Relaxed structures: amorphous SiO2/HfO2 with an oxide layer of 75% Dy and 25% P

Each slab has the added oxide between SiO2 below and HfO2 above. Learned potentials melted, quenched and relaxed it. DFT then relaxed only its middle, for up to 12 steps.

A slab (Dy6Hf24O110P2Si24), relaxed in r2SCAN:
166
Lattice="10.5 0 0 0 10.5 0 0 0 30" pbc="T T F"
O 1.498 8.148 5.443
O 9.318 9.075 5.545
O 4.139 8.991 5.573
O 6.758 9.815 5.812
O 3.448 6.298 5.863
Si 2.994 7.885 6.046
Si 0.307 8.926 6.234
O 0.81 10.486 6.337
Si 5.265 9.789 6.499
Si 8.231 9.89 6.471
O 5.073 0.924 6.673
O 8.931 0.849 6.863
O 4.364 3.748 6.904
O 0.397 2.699 7.115
Si 3.603 5.219 7.124
Si 0.012 1.104 7.226
Si 4.455 2.186 7.51
O 2.082 4.79 7.554
O 2.952 1.601 7.709
O 2.825 8.132 7.654
O 10.45 8.149 7.652
O 5.263 8.869 7.876
O 8.076 9.159 7.904
Si 1.056 3.74 8.224
O 4.382 6.175 8.232
O 8.307 6.559 8.323
Si 4.171 7.804 8.512
Si 9.045 8.014 8.482
O 0.596 0.721 8.724
O 5.297 2.321 8.909
Si 2.056 1.378 9.042
O 6.665 4.502 9.024
O 10.365 4.466 9.03
O 1.768 2.924 9.411
Si 7.581 5.749 9.568
Si 5.819 3.486 9.934
O 3.717 8.142 10.027
O 9.254 8.215 10.057
O 2.893 0.714 10.261
O 6.642 6.728 10.494
O 1.14 9.144 10.507
Si 9.921 4.157 10.562
O 4.648 4.36 10.634
O 8.62 5.105 10.648
O 9.648 2.579 10.83
Si 2.37 8.185 10.973
O 1.62 6.748 11.076
Si 10.135 9.059 11.106
O 9.411 -0.001 11.321
O 6.673 2.988 11.269
O 2.841 2.898 11.623
O 0.465 4.559 11.708
Si 2.611 1.338 11.764
Si 10.019 1.393 11.885
Si 3.852 4.027 12.021
O 1.059 1.068 12.082
Si 6.493 6.807 12.132
Si 1.477 5.661 12.281
O 2.843 8.699 12.402
O 3.058 5.306 12.52
O 10.158 8.258 12.542
Si 6.547 3.74 12.732
O 5.127 7.377 12.695
O 7.601 7.888 12.679
O 6.855 5.335 12.756
O 3.637 0.859 12.88
Dy 4.89 9.509 13.047
O 4.966 3.598 13.16
O 9.506 1.762 13.36
Si 8.94 7.978 13.585
O 6.674 0.076 13.818
O 1.071 6.086 13.77
O 7.462 3.188 13.942
O 1.931 3.008 14.086
Dy 2.584 7.738 14.393
O 8.838 9.436 14.401
Si 8.745 2.397 14.599
O 9.01 6.79 14.616
O 3.844 9.465 14.884
P 7.616 10.237 14.946
Dy 3.175 1.496 15.003
Dy 1.412 4.43 15.418
O 1.234 0.589 15.5
O 8.2 1.095 15.499
O 9.501 3.449 15.589
O 3.093 5.964 15.615
Dy 8.089 5.317 15.894
O 6.259 6.506 15.956
O 1.355 8.575 15.977
O 6.973 9.425 16.06
O 6.319 3.827 16.327
O 3.366 3.159 16.359
Hf 4.725 5.196 16.355
P 1.027 9.972 16.486
O 10.169 9.884 17.167
Hf 6.438 7.997 17.515
O 8.368 6.821 17.616
O 4.636 6.758 17.749
O 2.02 10.153 17.703
O 1.207 4.409 17.946
O 8.334 4.313 18.007
Dy 2.981 8.162 18.041
O 1.129 1.948 18.082
O 1.014 7.165 18.125
Hf 6.451 3.112 18.167
O 4.65 4.358 18.231
O 4.966 9.288 18.159
O 4.942 1.802 18.356
O 7.987 1.798 18.395
Hf 2.922 3.015 18.38
Hf 9.742 8.131 18.35
Hf 9.905 2.95 18.483
O 7.939 9.118 18.492
Hf 4.592 0.19 19.541
O 6.481 6.836 19.479
Hf 8.301 0.214 19.605
Hf 1.257 0.476 19.577
Hf 1.186 5.721 19.558
Hf 8.148 5.654 19.557
Hf 4.687 5.794 19.657
O 2.935 1.55 19.826
O 2.965 6.787 19.78
O 9.98 1.52 19.895
O 9.788 6.771 19.888
O 6.513 4.218 19.989
O 9.982 4.241 20.032
O 2.875 4.29 20.038
O 2.895 9.515 20.004
O 10.09 9.497 19.955
O 6.439 10.246 20.184
O 1.207 0.227 21.714
O 4.692 0.219 21.709
O 8.212 0.221 21.714
O 1.208 5.476 21.709
O 4.708 5.472 21.712
O 8.19 5.475 21.714
O 4.701 2.943 21.895
O 8.196 2.949 21.902
O 1.202 2.953 21.912
O 1.207 8.199 21.901
O 4.705 8.195 21.903
O 8.208 8.199 21.911
Hf 2.955 4.066 22.193
Hf 6.447 4.068 22.197
Hf 9.949 4.064 22.194
Hf 2.955 9.317 22.195
Hf 6.455 9.31 22.193
Hf 9.958 9.318 22.201
Hf 1.203 1.48 23.298
Hf 4.699 1.479 23.29
Hf 8.199 1.482 23.292
Hf 1.207 6.732 23.292
Hf 4.704 6.729 23.296
Hf 8.203 6.728 23.298
O 2.951 0.188 23.67
O 6.449 0.188 23.657
O 9.957 0.19 23.672
O 2.956 2.631 23.721
O 6.446 2.629 23.721
O 9.945 2.629 23.72
O 2.956 5.439 23.664
O 6.449 5.436 23.675
O 9.952 5.439 23.66
O 2.954 7.881 23.722
O 6.453 7.878 23.723
O 9.959 7.879 23.724

A slab (Dy6Hf24O110P2Si24), relaxed in r2SCAN:
166
Lattice="10.5 0 0 0 10.5 0 0 0 29" pbc="T T F"
O 9.98 6.447 5.028
O 8.835 9.25 5.049
O 1.002 4.284 5.374
O 8.344 1.584 5.455
Si 9.176 7.733 5.667
O 4.013 0.08 5.83
O 3.7 4.014 5.792
O 8.813 4.104 5.77
O 5.351 8.254 5.822
O 2.123 1.965 5.895
Si 10.143 5.045 5.869
O 7.734 7.048 5.859
Si 8.335 0.041 5.978
O 6.27 3.27 6.04
Si 2.203 3.553 6.2
Si 7.845 2.907 6.291
O 1.362 9.98 6.254
O 6.756 10.362 6.317
O 5.545 5.747 6.41
Si 5.262 9.753 6.446
Si 2.582 0.539 6.482
Si 6.294 7.138 6.54
Si 5.084 4.227 6.608
O 10.095 8.07 6.963
O 9.394 0.018 7.233
Si 0.196 9.522 7.319
O 10.331 5.324 7.471
O 1.98 3.914 7.788
O 7.871 2.614 7.906
O 4.989 9.603 8.033
O 2.798 0.661 8.082
O 6.611 7.559 8.087
O 4.756 4.007 8.178
Si 0.583 4.335 8.518
O 10.26 2.956 8.69
O 0.914 9.46 8.768
Si 6.149 8.86 8.885
O 7.484 9.691 9.127
Si 8.799 2.58 9.237
Si 2.147 10.403 9.378
Si 4.48 4.179 9.75
O 0.563 5.055 9.941
O 8.976 1.145 9.954
O 3.501 5.389 10.247
O 3.126 9.391 10.211
O 8.295 3.668 10.338
O 5.899 4.657 10.34
O 5.557 8.333 10.302
Si 7.761 0.18 10.407
O 3.875 2.82 10.421
O 1.857 1.068 10.475
O 6.458 1.091 10.626
Si 4.249 8.848 11.212
Si 2.652 2.213 11.336
Si 7.087 4.172 11.3
Si 0.802 4.78 11.51
O 1.539 3.349 11.679
O 8.055 9.699 11.653
Si 3.272 5.964 11.766
O 3.898 7.436 11.912
O 7.597 5.62 12.024
O 1.675 6.053 11.972
Dy 6.886 8.146 12.265
O 5.016 9.686 12.339
O 6.629 3.272 12.505
O 10.021 4.808 12.492
Dy 5.693 1.323 12.584
O 3.34 1.66 12.707
O 3.827 4.967 12.907
Si 8.765 5.487 13.218
O 8.856 7.092 13.61
O 7.053 1.287 14.37
O 6.859 8.274 14.384
Si 3.315 5.126 14.503
O 2.88 6.719 14.509
O 8.476 4.727 14.562
O 2.049 4.142 14.84
Dy 2.887 1.168 14.9
O 9.559 1.436 14.894
P 8.23 7.857 14.906
O 2.353 9.515 15.046
O 9.175 8.964 15.14
P 8.109 1.467 15.415
O 4.652 4.844 15.376
Si 2.688 7.975 15.535
Dy 0.068 3.401 15.645
O 4.531 1.77 16.011
Dy 6.659 4.75 15.998
O 8.045 6.888 16.073
O 8.053 2.845 16.192
O 1.317 1.633 16.324
O 1.322 7.558 16.338
Dy 0.038 10.11 16.305
O 4.074 7.923 16.401
O 8.008 0.456 16.573
O 10.332 3.528 17.825
Hf 4.559 2.214 17.895
O 6.308 3.467 17.892
O 6.383 6.036 17.852
O 2.849 3.423 18.043
O 9.791 6.135 18.03
O 9.59 8.688 18
O 1.301 9.734 18.023
O 6.48 8.606 18.062
O 9.909 1.046 18.156
Hf 4.77 7.481 18.173
Hf 7.953 1.879 18.32
Hf 8.097 7.242 18.332
Hf 0.88 7.484 18.254
Hf 1.296 1.908 18.476
O 6.083 0.987 18.585
O 3.256 0.887 18.659
O 2.856 7.809 18.693
Hf 6.307 4.677 19.545
Hf 9.945 4.666 19.459
O 1.265 5.765 19.454
O 4.51 5.819 19.464
Hf 2.648 9.69 19.584
Hf 9.972 10.01 19.617
Hf 2.888 4.595 19.659
Hf 6.526 9.822 19.65
O 8.181 0.507 19.829
O 8.059 5.755 19.769
O 8.149 3.243 19.855
O 4.673 8.883 19.945
O 4.658 3.29 20.039
O 1.115 0.624 20.103
O 1.113 3.287 20.067
O 0.895 8.48 20.147
O 8.09 8.458 20.077
O 2.841 4.422 21.713
O 6.345 4.427 21.716
O 9.842 4.424 21.71
O 2.856 9.676 21.721
O 6.351 9.678 21.726
O 9.847 9.673 21.723
O 2.847 1.9 21.911
O 6.347 1.903 21.917
O 9.847 1.899 21.904
O 2.847 7.153 21.908
O 6.347 7.154 21.916
O 9.847 7.152 21.909
Hf 1.096 3.017 22.195
Hf 4.596 3.018 22.202
Hf 8.098 3.018 22.198
Hf 1.098 8.268 22.203
Hf 4.598 8.27 22.207
Hf 8.098 8.272 22.208
Hf 2.848 0.434 23.302
Hf 6.349 0.436 23.307
Hf 9.849 0.436 23.3
Hf 2.843 5.683 23.295
Hf 6.345 5.683 23.3
Hf 9.845 5.682 23.293
O 1.095 1.586 23.726
O 4.595 1.585 23.731
O 8.102 1.587 23.728
O 1.094 4.393 23.663
O 4.594 4.393 23.669
O 8.096 4.394 23.667
O 1.096 6.832 23.724
O 4.593 6.832 23.731
O 8.098 6.833 23.728
O 1.101 9.644 23.672
O 4.599 9.646 23.677
O 8.099 9.645 23.68

A slab (Dy6Hf24O110P2Si24), relaxed in r2SCAN:
166
Lattice="10.5 0 0 0 10.5 0 0 0 29" pbc="T T F"
O 6.786 10.088 5.072
O 1.712 0.873 5.201
O 9.535 0.22 5.277
O 4.285 0.281 5.265
O 4.627 8.132 5.332
O 7.779 2.079 5.632
O 3.583 2.873 5.624
O 4.343 5.45 5.579
O 2.183 6.984 5.647
Si 5.308 9.598 5.683
Si 8.001 0.454 5.81
Si 3.167 1.306 5.833
Si 0.483 0.132 6.012
Si 3.774 6.914 6.043
O 9.868 6.897 5.956
O 8.024 4.979 6.223
O 0.832 9.074 6.286
Si 4.42 4.039 6.407
Si 0.841 7.464 6.435
Si 7.532 3.424 6.555
O 5.934 3.531 6.614
Si 8.569 6.41 6.846
O 7.524 7.674 7.088
O 5.565 9.463 7.28
O 7.997 10.326 7.339
O 3.092 1.121 7.438
O 0.487 0.898 7.459
O 3.866 6.94 7.688
Si 7.041 9.083 7.841
O 8.294 2.97 7.907
O 3.903 4.361 7.921
O 1.005 6.893 7.959
Si 1.804 0.98 8.404
O 9.058 6.115 8.356
Si 3.947 5.738 8.794
Si 0.014 6.215 9.057
O 5.594 5.736 9.161
O 1.66 2.353 9.256
O 0.675 4.781 9.348
O 7.063 9.116 9.443
O 1.939 10.259 9.448
Si 8.207 2.666 9.498
O 7.739 1.171 9.902
O 9.67 2.807 10.123
Si 0.686 3.35 10.06
O 3.212 5.859 10.211
O 7.223 3.747 10.279
O 9.463 9.566 10.336
Si 6.492 5.252 10.407
O 10.295 6.994 10.433
Si 7.922 10.131 10.412
O 7.423 6.338 11.07
Si 1.865 10.153 11.066
Si 10.135 8.368 11.263
O 5.328 4.835 11.549
O 1.202 8.772 11.526
O 1.169 3.424 11.605
O 0.894 0.803 11.709
O 5.103 1.891 11.749
Si 4.036 5.921 11.651
O 3.351 10.336 11.679
O 7.387 9.937 11.909
O 4.668 7.332 11.984
Si 3.999 1.067 12.498
Dy 6.706 7.819 12.489
Si 1.192 2.132 12.605
O 9.313 8.283 12.639
O 3.076 5.231 12.748
Dy 6.429 3.157 12.818
O 2.74 1.939 13.134
O 0.126 2.293 13.771
O 4.619 0.579 13.946
Dy 8.77 10.049 13.889
O 7.209 1.394 14.023
O 8.129 4.219 14.13
O 4.766 3.623 14.211
Si 3.564 4.774 14.233
O 6.927 6.439 14.168
O 6.687 9.419 14.491
Si 6.09 0.396 14.646
Dy 0.013 4.207 14.882
O 2.357 3.946 14.969
P 7.601 5.389 15.002
O 3.997 6.081 15.021
O 2.476 0.261 15.524
O 9.185 8.741 15.511
Dy 3.631 2.201 15.568
O 8.906 5.894 15.687
O 5.641 0.977 16.132
O 6.653 4.857 16.089
O 0.918 6.023 16.097
O 1.251 8.702 16.298
Dy 3.118 7.343 16.377
O 0.152 0.553 16.46
P 1.432 10.219 16.457
Hf 9.975 7.45 16.63
O 0.13 3.32 16.77
O 4.153 9.093 17.622
O 4.882 3.094 17.679
O 2.376 3.024 17.833
O 4.813 6.5 17.833
O 1.899 10.475 17.942
O 7.415 2.989 17.985
Hf 1.05 4.818 17.959
O 7.258 6.655 18.046
Hf 6.104 1.419 18.052
Hf 6.154 4.788 18.052
O 2.284 6.431 18.102
O 6.987 9.997 18.062
Hf 0.722 1.805 18.152
Hf 5.864 8.231 18.333
O 9.972 5.952 18.356
O 9.458 8.439 18.548
O 9.631 1.055 19.119
O 10.463 3.452 19.225
O 4.559 1.087 19.3
Hf 3.264 9.831 19.438
Hf 8.47 9.96 19.437
Hf 3.552 2.979 19.469
Hf 8.582 6.666 19.502
Hf 8.617 2.908 19.577
Hf 3.544 6.427 19.594
O 4.778 4.703 19.665
O 2.195 4.721 19.939
O 7.595 4.784 19.863
O 4.72 8.246 19.924
O 7.278 1.28 19.973
O 2.054 1.389 19.954
O 2.151 8.279 20.024
O 7.343 8.286 20.038
O 3.288 3.017 21.636
O 8.539 3.013 21.632
O 3.289 6.516 21.634
O 8.538 6.512 21.633
O 3.288 10.014 21.635
O 8.538 10.012 21.633
O 0.76 3.013 21.831
O 6.011 3.013 21.83
O 0.76 6.515 21.829
O 6.009 6.513 21.828
O 0.76 10.015 21.83
O 6.009 10.013 21.828
Hf 1.872 1.264 22.119
Hf 7.123 1.263 22.115
Hf 1.873 4.766 22.119
Hf 7.124 4.763 22.115
Hf 1.874 8.265 22.118
Hf 7.123 8.264 22.115
Hf 4.538 3.013 23.22
Hf 9.786 3.013 23.218
Hf 4.537 6.512 23.219
Hf 9.785 6.512 23.218
Hf 4.537 10.012 23.219
Hf 9.787 10.012 23.219
O 0.431 1.262 23.642
O 3.239 1.266 23.593
O 5.681 1.263 23.641
O 8.488 1.266 23.59
O 0.43 4.763 23.641
O 3.239 4.77 23.594
O 5.681 4.762 23.64
O 8.489 4.765 23.591
O 0.431 8.264 23.642
O 3.24 8.266 23.594
O 5.682 8.262 23.638
O 8.489 8.264 23.59

A slab (Dy6Hf24O110P2Si24), relaxed in r2SCAN:
166
Lattice="10.5 0 0 0 10.5 0 0 0 29" pbc="T T F"
O 10.209 9.089 5.085
O 5.078 9.391 5.15
O 7.659 10.104 5.075
O 9.969 1.146 5.172
O 5.818 1.536 5.19
O 4.571 6.675 5.266
O 2.568 8.235 5.285
O 1.618 2.688 5.435
O 4.926 4.071 5.637
Si 9.177 10.267 5.605
Si 6.171 0 5.651
O 2.42 5.132 5.676
Si 4.148 8.184 5.739
O 7.561 3.459 5.824
Si 1.2 8.951 5.799
O 1.77 10.483 5.811
Si 0.911 1.338 5.941
Si 6.017 2.934 6.029
Si 4.015 5.354 6.054
Si 1.333 4.062 6.27
O 10.188 4.301 6.277
Si 8.727 3.839 6.914
O 0.701 8.116 7.103
O 9.097 10.41 7.245
O 6.209 0.022 7.281
O 4.386 8.223 7.362
O 0.667 1.459 7.541
O 5.759 2.565 7.6
O 4.184 5.686 7.663
O 1.819 3.884 7.791
O 8.077 5.046 7.775
O 8.884 2.545 7.887
Si 9.695 1.157 8.131
Si 5.887 1.155 8.391
Si 4.749 7.035 8.422
O 6.361 6.863 8.632
Si 0.97 7.788 8.638
O 1.533 6.239 8.825
Si 7.316 5.641 9.016
Si 1.9 4.686 9.165
O 2.045 8.843 9.168
O 4.564 0.907 9.268
O 7.098 1.05 9.435
O 9.596 1.086 9.746
O 6.325 4.585 9.724
O 10.198 7.786 9.703
O 3.321 4.404 9.925
O 4.133 7.456 9.855
O 8.497 5.908 10.084
O 0.796 4.008 10.197
Si 2.965 8.456 10.474
Si 8.185 1.348 10.594
Si 9.611 6.779 10.822
Si 4.27 0.745 10.873
O 7.709 2.883 11.134
O 3.518 9.839 11.063
O 3.282 2.015 11.227
Si 6.599 4.051 11.199
Si 3.544 3.598 11.328
O 2.096 7.77 11.598
O 0.205 5.899 11.712
O 8.312 0.389 11.845
Si 0.826 4.368 11.78
O 5.517 0.73 11.853
O 5.107 3.775 11.865
O 8.819 7.419 12.119
O 2.373 4.247 12.298
O 7.073 5.254 12.26
O 10.405 3.472 12.758
Si 7.566 6.71 12.945
O 6.471 7.875 13.131
Dy 6.824 10.137 13.108
Dy 1.083 7.479 13.448
O 8.324 2.776 13.883
O 10.437 1.373 14.129
P 9.824 2.762 14.054
O 2.93 6.675 14.197
Dy 6.473 4.013 14.319
O 7.897 6.136 14.434
O 0.119 5.993 14.543
O 5.243 2.421 14.825
O 5.37 9.962 14.935
O 5.155 5.817 14.954
O 0.139 8.91 14.953
O 7.972 9.23 15.059
O 10.259 3.508 15.347
P 3.663 6.003 15.333
Dy 6.053 8.001 15.467
Hf 9.363 5.425 15.806
Dy 0.738 0.42 15.878
O 3.054 4.72 15.861
Si 9.28 8.802 15.884
Hf 4.843 0.995 16.04
O 7.699 4.137 16.087
O 2.834 0.875 16.225
O 3.734 7.114 16.471
O 8.899 7.341 16.571
O 9.734 9.701 17.179
O 6.034 2.113 17.571
Dy 2.088 3.715 17.585
O 0.917 5.768 17.625
O 6.499 8.46 17.63
O 0.869 1.671 17.78
O 4.617 10.29 17.78
Hf 7.244 3.703 17.945
O 6.254 5.603 17.953
O 1.717 9.06 17.95
Hf 2.47 7.131 18.137
O 8.844 5.277 18.161
Hf 7.705 7.054 18.328
Hf 2.683 0.407 18.417
O 3.455 2.32 18.578
O 3.298 5.212 18.694
O 8.666 2.819 18.916
O 4.04 7.568 19.305
Hf 5.366 9.175 19.343
Hf 10.436 9.188 19.287
Hf 10.433 5.63 19.406
Hf 5.2 1.757 19.456
Hf 10.219 1.845 19.48
Hf 5.006 5.689 19.505
O 9.287 7.494 19.465
O 9.248 0.142 19.626
O 0.856 3.804 19.712
O 6.034 3.748 19.802
O 1.266 0.253 19.937
O 6.505 0.255 19.923
O 1.273 7.178 19.865
O 3.916 0.15 20.005
O 6.488 7.271 19.967
O 0.025 2.009 21.559
O 5.276 2.011 21.563
O 0.03 5.512 21.562
O 5.279 5.51 21.562
O 0.028 9.014 21.562
O 5.279 9.012 21.564
O 2.554 2.011 21.761
O 7.804 2.01 21.759
O 2.557 5.509 21.76
O 7.807 5.51 21.757
O 2.557 9.011 21.76
O 7.805 9.011 21.766
Hf 1.443 0.26 22.045
Hf 6.693 0.26 22.049
Hf 1.443 3.76 22.046
Hf 6.692 3.76 22.046
Hf 1.445 7.26 22.046
Hf 6.694 7.26 22.048
Hf 9.28 2.009 23.147
Hf 4.031 5.509 23.149
Hf 9.279 5.509 23.147
Hf 4.03 9.01 23.149
Hf 4.028 2.01 23.151
Hf 9.283 9.009 23.15
O 0.078 0.261 23.519
O 5.326 0.262 23.521
O 0.075 3.76 23.517
O 5.326 3.759 23.519
O 0.077 7.261 23.518
O 5.327 7.258 23.52
O 2.885 0.261 23.572
O 8.137 0.262 23.574
O 2.884 3.761 23.575
O 8.135 3.76 23.57
O 2.886 7.261 23.571
O 8.136 7.257 23.574

A slab (Dy6Hf24O110P2Si24), relaxed in r2SCAN:
166
Lattice="10.5 0 0 0 10.5 0 0 0 30" pbc="T T F"
O 7.376 3.233 5.29
O 6.539 0.26 5.698
Si 7.037 1.801 6.075
O 9.09 5.178 6.19
O 6.461 5.6 6.244
Si 7.638 4.477 6.33
O 8.537 1.467 6.602
O 4.227 7.091 6.703
O 10.352 9.984 6.659
O 5.668 2.308 6.814
O 6.605 8.215 6.762
O 0.634 2.072 6.883
O 10.481 7.232 6.918
Si 6.073 9.755 6.914
Si 5.798 6.813 7.073
O 4.453 9.65 7.051
Si 9.944 0.983 7.189
O 2.06 8.692 7.185
O 3.15 3.108 7.28
O 0.946 4.693 7.291
Si 10.15 5.696 7.315
Si 0.469 8.68 7.435
Si 3.575 8.362 7.521
Si 1.544 3.213 7.621
O 7.687 3.846 7.828
Si 4.573 2.698 7.94
O 6.627 10.364 8.33
O 5.784 6.479 8.68
O 9.738 0.863 8.79
O 9.519 5.755 8.808
O 4.537 1.378 8.896
O 5.279 3.87 8.855
O 0.088 8.867 9.017
O 3.736 7.984 9.11
O 1.504 2.949 9.208
Si 6.876 3.673 9.213
Si 5.978 0.838 9.462
Si 0.066 10.336 9.747
O 6.953 2.114 9.786
O 1.612 0.392 9.858
Si 4.828 7.027 9.892
O 7.55 4.653 10.308
Si 8.854 5.727 10.297
Si 1.921 1.901 10.379
O 5.458 10.357 10.632
O 4.131 5.84 10.74
O 8.274 7.169 10.809
O 3.4 2.145 10.95
O 5.758 7.795 10.967
O 9.889 0.052 11.202
O 9.944 5.193 11.295
O 0.961 2.119 11.695
Si 7.176 7.873 11.779
O 7.405 9.511 12.01
Si 6.009 10.335 12.149
Si 3.999 5.207 12.249
Si 10.168 1.229 12.297
O 5.761 1.495 12.33
Si 4.233 2.273 12.329
O 4.894 3.769 12.327
O 9.196 2.493 12.519
O 2.499 4.787 12.528
Dy 0.486 4.252 12.755
Dy 7.197 3.031 13.107
O 7.033 7.268 13.25
O 1.449 9.019 13.243
O 4.7 6.142 13.352
O 3.414 1.657 13.522
O 5.282 9.784 13.476
O 10.468 0.599 13.727
O 6.952 4.819 14.018
Dy 3.118 10.077 14.032
Si 6.152 6.203 14.164
Si 0.425 9.608 14.331
O 10.132 5.395 14.417
O 7.152 1.536 14.763
O 9.658 8.808 14.839
Hf 6.035 10.356 15.522
O 1.437 10.019 15.605
O 5.892 6.603 15.681
P 10.098 4.879 15.824
O 0.962 4.044 15.945
O 4.128 10.224 15.947
O 8.993 3.837 16.002
O 6.987 8.957 16.422
Hf 7.786 2.33 16.572
O 3.43 3.733 16.585
O 5.997 3.752 16.651
Dy 9.126 9.212 16.817
O 9.216 0.959 16.913
O 10.047 5.917 16.922
O 6.291 1.041 17.091
Si 1.877 3.511 17.18
P 4.738 3.754 17.447
Dy 2.559 0.048 17.509
O 1.632 2.011 17.628
Dy 6.309 6.995 17.755
O 4.648 2.584 18.446
O 4.588 4.988 18.414
O 4.135 7.686 18.403
O 8.41 7.785 18.37
O 1.648 4.506 18.463
O 0.548 9.937 18.499
O 7.907 2.419 18.679
O 7.886 5.249 18.749
O 1.024 7.242 18.801
O 4.487 10.375 18.805
O 7.928 10.313 18.92
Hf 9.665 0.932 18.974
Hf 9.63 6.319 19.01
Hf 6.164 0.975 19.132
Hf 2.797 6.407 19.096
O 6.227 7.841 19.949
O 10.136 2.504 20.025
Hf 7.853 3.889 20.193
Hf 4.427 8.938 20.209
Hf 7.928 8.816 20.292
Hf 0.976 8.869 20.305
Hf 1.267 3.545 20.371
Hf 4.55 3.658 20.375
O 2.86 2.513 20.477
O 6.177 2.462 20.518
O 9.763 4.981 20.612
O 2.775 7.668 20.6
O 9.663 7.7 20.55
O 2.838 5.071 20.7
O 2.584 10.121 20.668
O 9.779 10.291 20.732
O 6.177 4.953 20.779
O 6.192 10.22 20.784
O 0.981 3.852 22.394
O 4.475 3.853 22.393
O 7.978 3.857 22.388
O 0.976 9.103 22.391
O 4.484 9.104 22.389
O 7.974 9.105 22.391
O 0.977 1.128 22.591
O 4.481 1.128 22.584
O 7.979 1.133 22.575
O 0.981 6.378 22.586
O 4.478 6.38 22.582
O 7.978 6.381 22.584
Hf 2.728 0.015 22.874
Hf 6.23 0.013 22.873
Hf 9.726 0.015 22.875
Hf 2.729 5.263 22.878
Hf 6.227 5.265 22.874
Hf 9.728 5.266 22.874
Hf 0.978 2.601 23.978
Hf 4.48 2.598 23.976
Hf 7.978 2.599 23.97
Hf 0.978 7.849 23.974
Hf 4.48 7.849 23.974
Hf 7.977 7.85 23.975
O 6.227 3.89 24.344
O 9.726 3.893 24.345
O 2.728 9.142 24.343
O 6.228 9.142 24.349
O 9.723 9.143 24.346
O 6.233 1.448 24.398
O 2.73 1.45 24.401
O 9.723 1.451 24.401
O 2.728 3.891 24.352
O 2.73 6.702 24.402
O 6.227 6.699 24.401
O 9.728 6.701 24.4
